PbCuPt2O6 (Cmmm)

This crystal was modelled from SrPdPt2O6 (Cmmm; itself a constructed crystal) by replacing Sr by Pb, then replacing Pd by Cu.

How was it computed?
The geometry is from r2SCAN (VASP, 520 eV cutoff) under symmetry constraints. Single-point runs followed with PBEsol+SOC (VASP). Values from PBEsol (VASP) and the machine-learned potential MACE-MPA-0 follow a separate relaxation.

Computing times, on virtual CPUs of a shared Intel Xeon server
Method | k-points | One run
r2SCAN (VASP) | 5×5×10 | not given
r2SCAN (GPAW) | 5×5×10 | 8 min on 8 CPUs
PBEsol (VASP) | 5×5×10 | not given
PBEsol+SOC (VASP) | 5×5×10 | not given
mTASK (VASP) | 5×5×10 | not given
LAK (VASP) | 5×5×10 | not given
HSE03 (VASP) | 3×3×6 | not given
HSE06 (VASP) | 3×3×6 | not given
MACE-MPA-0 | n/a | under 1 s on 1 CPU
PBEsol+DMFT (w2dynamics) | 10×6×6 | not given
One run is the wall time to compute the 10-atom cell from scratch, at fixed geometry with those k-points, plus any analysis of its bands, orbitals and charges, which differs between methods. DMFT's k-points and times are for primitive cells, which can have fewer atoms, and one run covers its bands and all the iterations of its loop.

r2SCAN tends to overstate a metal's moments. r2SCAN often misses the gap of magnetic compounds like this one. The density of states is a broadened average over interpolated bands, and can be 20% or more from the value at the Fermi level itself. The spins were started parallel, and another order may lie lower. A review of the runs doubts the density of states from PBEsol (VASP) and PBEsol+SOC (VASP), as the average over energy may be far from the value at the Fermi level itself, and can even change the other way.

What does the calculation predict?
Property | r2SCAN | PBEsol | PBEsol+SOC | MACE-MPA-0
Formation energy (eV/atom) | −0.766 | −0.711 | n/a | n/a
Spin moment per atom (μB) | 0.07 | 0.05 | 0.05 | n/a
Volume per atom (Å³) | 12.28 | 12.13 | n/a | 12.68
Bulk modulus (GPa) | n/a | n/a | n/a | 137
Density of states at E_F (states/eV per atom) | 0.41 | 0.51 | 0.51 | n/a

It has no band gap in r2SCAN, and the states at the Fermi level are mainly O p and Pt d. Dynamical mean-field theory (PBEsol+DMFT in w2dynamics; U = 9.4 eV and J = 0.98 eV on Cu d; a static U of 8 eV on O p) describes the paramagnet at 600 K. Such results depend on U and J, and a gap is typically 0.6 eV off. The paramagnet is an insulator, whose states are 0% Cu d just below the gap and 7% just above. It has a gap of about 0.2 eV and unscreened d moments of up to 0.8 μB.

What is known of its stability?
At 0 K, MACE-MPA-0 finds no imaginary vibration in a supercell of 20 atoms.

Where are the atoms?
data_PbCuPt2O6
_symmetry_space_group_name_H-M 'Cmmm'
_symmetry_Int_Tables_number 65
_cell_length_a 7.302
_cell_length_b 10.49
_cell_length_c 3.208
_cell_angle_alpha 90
_cell_angle_beta 90
_cell_angle_gamma 90
loop_
_atom_site_label
_atom_site_fract_x
_atom_site_fract_y
_atom_site_fract_z
O1 0 0.1731 0.5
O2 0.3055 0.1325 0
Pb1 0 0 0
Cu1 0 0.5 0
Pt1 0.25 0.25 0.5